Relaxed surfaces of YCa3O4 (I4/mmm)

Miller indices refer to the conventional cell with roughly a = 4.7 Å, c = 9.5 Å. A slab's termination, or an adsorbate's site, needn't be the most stable one. Unless it was free, the lattice is the bulk crystal's, which may come from another functional.

A (001) slab (9 Ca, 12 O and 3 Y atoms), relaxed in PBEsol with the first 8 atoms held:
24
Lattice="4.7491 0 0 0 4.7491 0 0 0 27.2599" pbc="T T F"
Y 0 0 12.41
O 2.375 0 12.41
O 0 2.375 12.41
Ca 2.375 2.375 12.41
O 0 0 14.729
Ca 2.375 0 14.789
Ca 0 2.375 14.789
O 2.375 2.375 14.85
Ca 0 0 7.578
O 2.375 0 7.712
O 0 2.375 7.712
Y 2.375 2.375 7.652
O 2.375 2.375 9.875
Ca 2.375 0 10.031
Ca 0 2.375 10.031
O 0 0 10.072
Ca 0 0 17.2
O 2.375 0 17.195
O 0 2.375 17.195
Y 2.375 2.375 17.18
O 2.375 2.375 19.389
O 0 0 19.487
Ca 2.375 0 19.657
Ca 0 2.375 19.657

A (101) slab (18 Ca, 24 O and 6 Y atoms), relaxed in PBEsol:
48
Lattice="4.7491 0 0 0 10.6382 0 0 0 28.0489" pbc="T T F"
Ca 2.375 1.339 7.586
O 0 1.307 7.844
Ca 2.375 8.443 8.472
Ca 0 3.359 8.639
O 2.375 3.277 8.837
O 0 8.701 8.876
Y 0 0.055 9.62
O 2.375 0.067 9.634
Y 2.375 5.266 9.815
O 0 5.238 9.934
Ca 0 7.439 10.707
O 2.375 7.382 10.74
O 0 2.104 10.845
Ca 2.375 2.133 10.861
Ca 2.375 9.566 11.818
O 2.375 4.272 11.925
O 0 9.597 11.873
Ca 0 4.24 11.97
Ca 2.375 6.397 12.95
Ca 0 1.068 12.959
O 2.375 1.128 12.993
O 0 6.451 12.993
Y 0 8.526 13.964
O 2.375 8.545 13.957
O 0 3.172 14.092
Y 2.375 3.191 14.085
Ca 2.375 0.011 15.09
Ca 0 5.32 15.099
O 2.375 5.266 15.056
O 0 10.589 15.055
O 0 7.445 16.124
Ca 2.375 7.477 16.079
O 2.375 2.12 16.176
Ca 0 2.151 16.231
Ca 0 9.584 17.188
O 2.375 9.613 17.203
O 0 4.335 17.309
Ca 2.375 4.278 17.341
O 2.375 6.479 18.115
Y 0 6.451 18.234
O 0 1.011 18.414
Y 2.375 1.024 18.429
O 2.375 3.016 19.173
O 0 8.44 19.211
Ca 2.375 8.358 19.41
Ca 0 3.274 19.577
O 2.375 10.41 20.205
Ca 0 10.378 20.463

A (105) slab (36 Ca, 48 O and 12 Y atoms), relaxed in PBEsol:
96
Lattice="4.7491 0 0 0 25.5826 0 0 0 25.9028" pbc="T T F"
Ca 0 1.544 7.491
O 2.375 1.396 7.763
Ca 2.375 6.836 7.951
Ca 0 19.63 7.972
O 0 6.945 8.315
O 2.375 19.637 8.31
Y 0 12.191 8.525
Y 2.375 25.028 8.569
O 0 25.116 8.617
O 2.375 12.161 8.662
Ca 2.375 17.494 8.845
Ca 0 4.824 8.898
O 0 17.654 9.043
O 2.375 4.923 9.079
Ca 0 22.925 9.372
Ca 2.375 10.135 9.466
O 0 10.232 9.537
O 2.375 22.927 9.555
Ca 2.375 2.668 9.666
Ca 0 15.491 9.749
O 0 2.636 9.838
O 2.375 15.546 10.067
Y 0 7.947 10.197
O 2.375 7.942 10.242
O 0 20.725 10.183
Y 2.375 20.71 10.166
O 0 13.185 10.525
O 2.375 0.359 10.648
Ca 2.375 13.289 10.628
Ca 0 0.446 10.731
O 0 5.718 11.197
Ca 2.375 5.738 11.17
Ca 0 18.531 11.156
O 2.375 18.533 11.228
Ca 0 11.057 11.68
O 2.375 11.069 11.734
O 0 23.819 11.67
Ca 2.375 23.796 11.654
Y 0 3.517 12.032
O 2.375 3.501 12.03
O 0 16.32 12.06
Y 2.375 16.352 12.085
O 0 8.798 12.431
O 2.375 21.569 12.429
Ca 2.375 8.828 12.524
Ca 0 21.597 12.499
O 0 1.335 12.948
Ca 2.375 1.328 12.93
Ca 0 14.14 12.973
O 2.375 14.133 12.955
Ca 0 6.64 13.379
Ca 2.375 19.453 13.404
O 2.375 6.669 13.472
O 0 19.481 13.473
Y 0 24.698 13.818
O 2.375 24.73 13.843
O 0 11.967 13.873
Y 2.375 11.95 13.871
O 0 4.399 14.169
Ca 2.375 4.41 14.222
O 2.375 17.231 14.233
Ca 0 17.254 14.249
Ca 0 9.729 14.733
O 2.375 9.75 14.706
O 0 22.517 14.675
Ca 2.375 22.519 14.747
Ca 2.375 15.021 15.172
Ca 0 2.178 15.275
O 0 15.108 15.255
O 2.375 2.282 15.378
O 0 7.525 15.661
Y 2.375 7.52 15.706
Y 0 20.34 15.737
O 2.375 20.325 15.72
O 0 25.504 15.836
O 2.375 12.832 16.065
Ca 0 12.799 16.236
Ca 2.375 25.559 16.154
O 0 18.123 16.348
O 2.375 5.236 16.366
Ca 0 5.332 16.437
Ca 2.375 18.125 16.531
O 0 10.544 16.824
O 2.375 23.396 16.86
Ca 2.375 10.644 17.004
Ca 0 23.556 17.057
O 0 3.306 17.241
O 2.375 15.934 17.286
Y 0 16.022 17.334
Y 2.375 3.277 17.378
O 2.375 8.522 17.588
O 0 21.413 17.593
Ca 2.375 21.42 17.931
Ca 0 8.632 17.951
O 0 14.071 18.14
Ca 2.375 13.923 18.411
